Relaxed structures: Fd-3m Fe3O4(100) on P63mc MoN(10-10)

1 cell of Fe3O4(100) on 1 of MoN(10-10), with [01-1] along [0001]; the film is strained by −2.7% and −4.3% in the plane and +3.8% along its normal. The learned potential PET-MAD placed the film on the substrate, for up to three pairs of terminations. DFT then relaxed up to 6 Å on each side of the interface, with the rest of the substrate held and the rest of the film rigid, and the same atoms of each slab alone.

The interface (18 Fe, 24 Mo, 24 N and 24 O atoms), relaxed in r2SCAN+rVV10:
90
Lattice="5.6371 0 0 0 5.7333 0 0 0 40.32" pbc="T T F"
N 4.214 1.425 6.718
N 4.211 4.296 6.718
Mo 2.943 5.731 7.42
Mo 2.887 2.859 7.504
Mo 5.54 2.867 7.453
Mo 5.578 5.729 7.504
N 1.404 1.426 7.934
N 1.407 4.297 7.931
N 4.276 2.859 9.034
N 4.151 5.726 9.021
Mo 0.027 1.347 9.756
Mo 2.785 1.515 9.815
Mo 2.787 4.21 9.817
Mo 0.027 4.372 9.755
N 1.301 2.862 10.627
N 1.45 5.728 10.628
N 4.258 1.433 11.444
N 4.256 4.3 11.444
Mo 2.828 2.867 12.166
Mo 2.793 0 12.3
Mo 5.612 0 12.3
Mo 0.01 2.867 12.433
N 1.456 1.432 13.127
N 1.456 4.301 13.127
N 4.275 0 13.953
N 4.097 2.867 13.955
Mo 0.01 1.549 14.716
Mo 0.01 4.184 14.716
Mo 2.828 1.318 14.849
Mo 2.828 4.416 14.849
N 1.274 0.003 15.611
N 1.467 2.867 15.637
N 4.254 1.452 16.44
N 4.277 4.286 16.446
Mo 2.826 5.722 17.157
Mo 5.614 2.84 17.328
Mo 2.807 2.885 17.321
Mo 5.627 0.028 17.394
N 1.436 1.418 18.078
N 1.408 4.317 18.072
N 4.127 0.008 18.94
N 4.322 2.874 19.033
Mo 2.813 4.175 19.647
Mo 0.042 1.317 19.658
Mo 2.812 1.574 19.652
Mo 0.044 4.436 19.653
N 1.316 2.877 20.364
N 1.492 0.008 20.483
Fe 2.393 2.86 21.861
Fe 1.341 0.026 22.506
O 5.555 1.42 22.491
O 5.546 4.374 22.492
Fe 4.23 0.037 22.652
O 2.776 4.389 22.844
O 2.782 1.367 22.877
Fe 5.504 2.896 23.641
O 1.319 0.001 24.731
O 4.074 0.014 24.818
Fe 2.696 4.336 24.837
Fe 2.709 1.465 24.943
O 1.303 2.878 24.87
O 4.104 2.904 24.888
Fe 5.545 5.701 25.929
Fe 4.096 2.809 26.949
O 2.687 4.21 26.921
O 2.668 1.392 26.967
Fe 1.261 2.842 27.007
O 5.51 1.444 27.072
O 5.5 4.265 27.104
Fe 2.709 5.661 28.095
O 1.247 2.794 29.136
O 4.172 2.794 29.136
Fe 5.528 1.361 29.177
Fe 5.528 4.228 29.177
O 1.247 5.661 29.217
O 4.172 5.661 29.217
Fe 2.709 2.794 30.258
O 5.528 1.307 31.298
O 5.528 4.282 31.298
Fe 1.3 5.661 31.339
Fe 4.118 5.661 31.339
O 2.709 1.307 31.38
O 2.709 4.282 31.38
Fe 5.528 2.794 32.42
Fe 2.709 1.361 33.501
O 1.353 2.794 33.542
O 4.065 2.794 33.542
Fe 2.709 4.228 33.501
O 1.353 5.661 33.46
O 4.065 5.661 33.46

The strained slab of Fd-3m Fe3O4(100) alone (18 Fe and 24 O atoms), relaxed in r2SCAN+rVV10:
42
Lattice="5.6371 0 0 0 5.7333 0 0 0 25.6" pbc="T T F"
Fe 3.445 2.876 7.262
O 5.276 1.444 7.61
O 5.275 4.288 7.596
O 2.564 1.342 7.835
O 2.561 4.405 7.854
Fe 1.011 5.732 7.918
Fe 4.05 0.004 8.081
Fe 5.445 2.873 8.842
O 1.256 0 9.932
Fe 2.634 1.45 10.048
O 4.045 5.719 10.017
O 1.206 2.87 10.051
O 4.019 2.864 10.114
Fe 2.622 4.266 10.12
Fe 5.489 0.007 11.179
Fe 1.325 2.889 12.078
O 2.712 1.488 12.16
O 2.699 4.308 12.177
O 5.553 1.466 12.307
Fe 4.138 2.864 12.288
O 5.521 4.263 12.296
Fe 2.673 0.036 13.32
O 1.21 0.036 14.442
O 4.135 0.036 14.442
Fe 5.491 1.47 14.401
O 1.21 2.903 14.361
O 4.135 2.903 14.361
Fe 5.491 4.336 14.401
Fe 2.673 2.903 15.482
O 5.491 1.415 16.523
O 5.491 4.39 16.523
Fe 1.263 0.036 16.564
Fe 4.082 0.036 16.564
O 2.673 1.415 16.605
O 2.673 4.39 16.605
Fe 5.491 2.903 17.645
O 1.317 0.036 18.685
O 4.029 0.036 18.685
Fe 2.673 1.47 18.726
Fe 2.673 4.336 18.726
O 1.317 2.903 18.767
O 4.029 2.903 18.767

The interface (18 Fe, 24 Mo, 24 N and 24 O atoms), relaxed in r2SCAN+rVV10:
90
Lattice="5.6371 0 0 0 5.7333 0 0 0 40.32" pbc="T T F"
N 4.26 2.861 6.721
N 4.222 5.728 6.71
Mo 5.546 1.385 7.462
Mo 2.896 1.468 7.475
Mo 2.896 4.26 7.474
Mo 5.545 4.346 7.461
N 1.39 2.864 7.939
N 1.437 5.729 7.943
N 4.235 1.429 9.025
N 4.244 4.292 9.024
Mo 2.782 2.87 9.722
Mo 0.046 0.001 9.756
Mo 0.021 2.856 9.838
Mo 2.799 5.723 9.759
N 1.449 1.425 10.629
N 1.438 4.301 10.629
N 4.286 5.732 11.439
N 4.111 2.866 11.451
Mo 0.01 1.549 12.234
Mo 0.01 4.184 12.234
Mo 2.828 1.318 12.367
Mo 2.828 4.416 12.367
N 1.278 0 13.128
N 1.456 2.867 13.129
N 4.275 1.435 13.956
N 4.275 4.299 13.956
Mo 2.828 0 14.649
Mo 2.793 2.867 14.783
Mo 5.612 2.867 14.783
Mo 0.01 0 14.917
N 1.475 1.436 15.624
N 1.442 4.29 15.626
N 4.254 2.842 16.431
N 4.125 5.699 16.449
Mo 0.003 1.34 17.209
Mo 2.843 4.183 17.347
Mo 0.017 4.323 17.256
Mo 2.843 1.484 17.372
N 1.357 2.822 18.075
N 1.462 5.713 18.064
N 4.314 1.442 19.006
N 4.132 4.303 19.036
Mo 2.761 0.118 19.65
Mo 0.011 3.013 19.626
Mo 0.017 5.609 19.587
Mo 2.761 2.76 19.665
N 1.492 4.306 20.37
N 1.309 1.427 20.461
Fe 0.404 4.261 21.863
Fe 1.52 1.437 22.436
O 2.971 2.817 22.449
O 2.989 0.063 22.478
O 0.138 0.069 22.848
Fe 4.28 1.44 22.843
O 0.093 2.769 22.891
Fe 3.022 4.298 23.621
Fe 0.151 0.016 24.843
O 1.515 1.429 24.782
O 4.394 1.422 24.854
O 1.603 4.311 24.855
O 4.417 4.288 24.902
Fe 0.195 2.891 24.971
Fe 2.926 1.382 25.973
Fe 1.524 4.221 26.922
O 0.117 2.81 26.998
O 0.134 5.619 26.952
O 2.945 2.866 27.1
Fe 4.333 4.263 27.055
O 2.925 5.668 27.127
Fe 0.145 1.34 28.121
O 1.607 1.34 29.243
O 4.319 1.34 29.243
Fe 2.963 2.773 29.203
O 1.607 4.207 29.162
O 4.319 4.207 29.162
Fe 2.963 5.64 29.203
Fe 0.145 4.207 30.284
O 2.963 2.719 31.324
O 2.963 5.694 31.324
Fe 1.554 1.34 31.365
Fe 4.372 1.34 31.365
O 0.145 2.719 31.406
O 0.145 5.694 31.406
Fe 2.963 4.207 32.446
O 1.501 1.34 33.486
O 4.426 1.34 33.486
Fe 0.145 2.773 33.527
Fe 0.145 5.64 33.527
O 1.501 4.207 33.568
O 4.426 4.207 33.568

The interface (18 Fe, 24 Mo, 24 N and 24 O atoms), relaxed in r2SCAN+rVV10:
90
Lattice="5.6371 0 0 0 5.7333 0 0 0 40.32" pbc="T T F"
N 4.26 2.861 6.542
N 4.222 5.728 6.531
Mo 5.546 1.385 7.283
Mo 2.896 1.468 7.296
Mo 2.896 4.26 7.295
Mo 5.545 4.346 7.282
N 1.39 2.864 7.759
N 1.437 5.729 7.764
N 4.235 1.429 8.846
N 4.244 4.292 8.845
Mo 2.782 2.87 9.543
Mo 0.046 0.001 9.577
Mo 2.799 5.723 9.58
Mo 0.021 2.856 9.659
N 1.449 1.425 10.45
N 1.438 4.301 10.45
N 4.111 2.866 11.272
N 4.286 5.732 11.259
Mo 0.01 1.549 12.055
Mo 0.01 4.184 12.055
Mo 2.828 1.318 12.188
Mo 2.828 4.416 12.188
N 1.278 0 12.949
N 1.456 2.867 12.95
N 4.275 1.435 13.777
N 4.275 4.299 13.777
Mo 2.828 0 14.47
Mo 2.793 2.867 14.604
Mo 5.612 2.867 14.604
Mo 0.01 0 14.738
N 1.462 1.433 15.426
N 1.463 4.298 15.41
N 4.27 2.854 16.264
N 4.105 5.731 16.259
Mo 0.01 1.314 16.977
Mo 0.002 4.418 16.98
Mo 2.822 1.524 17.209
Mo 2.823 4.177 17.156
N 1.299 2.863 17.803
N 1.518 5.719 17.767
N 4.29 4.317 18.715
N 4.226 1.445 18.823
Mo 2.553 0.048 19.535
Mo 2.493 2.81 19.52
Mo 5.322 2.871 19.901
Mo 5.299 5.733 19.884
N 1.101 1.416 20.017
N 1.145 4.312 20.01
Fe 3.876 4.291 21.657
O 2.536 2.894 21.756
O 2.549 5.698 21.764
O 5.272 2.89 21.875
O 5.276 5.702 21.883
Fe 1.091 4.306 22.081
Fe 2.567 1.431 22.898
Fe 5.39 2.866 23.944
O 4.044 4.291 23.926
Fe 5.387 5.72 23.944
O 1.104 1.426 24.083
O 3.977 1.428 24.123
O 1.187 4.293 24.052
Fe 2.654 4.293 25.151
O 5.416 0.019 26.116
Fe 4.019 1.426 26.126
O 5.417 2.834 26.116
Fe 1.185 1.426 26.22
O 2.606 0.034 26.279
O 2.606 2.819 26.279
Fe 5.4 4.293 27.269
O 1.225 1.426 28.309
O 3.937 1.426 28.309
Fe 2.581 2.86 28.35
O 1.225 4.293 28.391
O 3.937 4.293 28.391
Fe 2.581 5.726 28.35
Fe 5.4 1.426 29.431
O 2.581 2.914 30.472
Fe 1.172 4.293 30.512
Fe 3.991 4.293 30.512
O 2.581 5.672 30.472
O 5.4 2.914 30.553
O 5.4 5.672 30.553
Fe 2.581 1.426 31.594
O 1.119 4.293 32.634
O 4.044 4.293 32.634
O 1.119 1.426 32.716
O 4.044 1.426 32.716
Fe 5.4 2.86 32.675
Fe 5.4 5.726 32.675
Fe 2.581 4.293 33.756

The strained slab of Fd-3m Fe3O4(100) alone (18 Fe and 24 O atoms), relaxed in r2SCAN+rVV10:
42
Lattice="5.6371 0 0 0 5.7333 0 0 0 25.6" pbc="T T F"
O 2.448 3.004 6.84
O 2.448 5.644 6.84
O 5.266 3.015 7.013
Fe 1.057 4.324 6.979
Fe 3.838 4.324 6.979
O 5.267 5.633 7.013
Fe 2.448 1.457 7.812
Fe 5.267 0.059 8.952
Fe 5.267 2.855 8.952
O 1.01 4.324 9.019
O 3.886 4.323 9.019
O 1.041 1.457 9.136
O 3.854 1.457 9.136
Fe 2.448 4.324 10.164
O 5.266 0.045 11.117
O 5.266 2.869 11.117
Fe 1.036 1.457 11.184
Fe 3.86 1.457 11.181
O 2.448 0.056 11.3
O 2.448 2.858 11.3
Fe 5.264 4.324 12.28
O 1.09 1.457 13.32
O 3.802 1.457 13.32
Fe 2.446 0.024 13.361
Fe 2.446 2.89 13.361
O 1.09 4.324 13.402
O 3.802 4.324 13.402
Fe 5.264 1.457 14.442
O 2.446 2.945 15.482
Fe 1.036 4.324 15.523
Fe 3.855 4.324 15.523
O 2.446 5.703 15.482
O 5.264 2.945 15.564
O 5.264 5.703 15.564
Fe 2.446 1.457 16.605
O 0.983 4.324 17.645
O 3.908 4.324 17.645
Fe 5.264 0.024 17.686
O 0.983 1.457 17.727
O 3.908 1.457 17.727
Fe 5.264 2.89 17.686
Fe 2.446 4.324 18.767
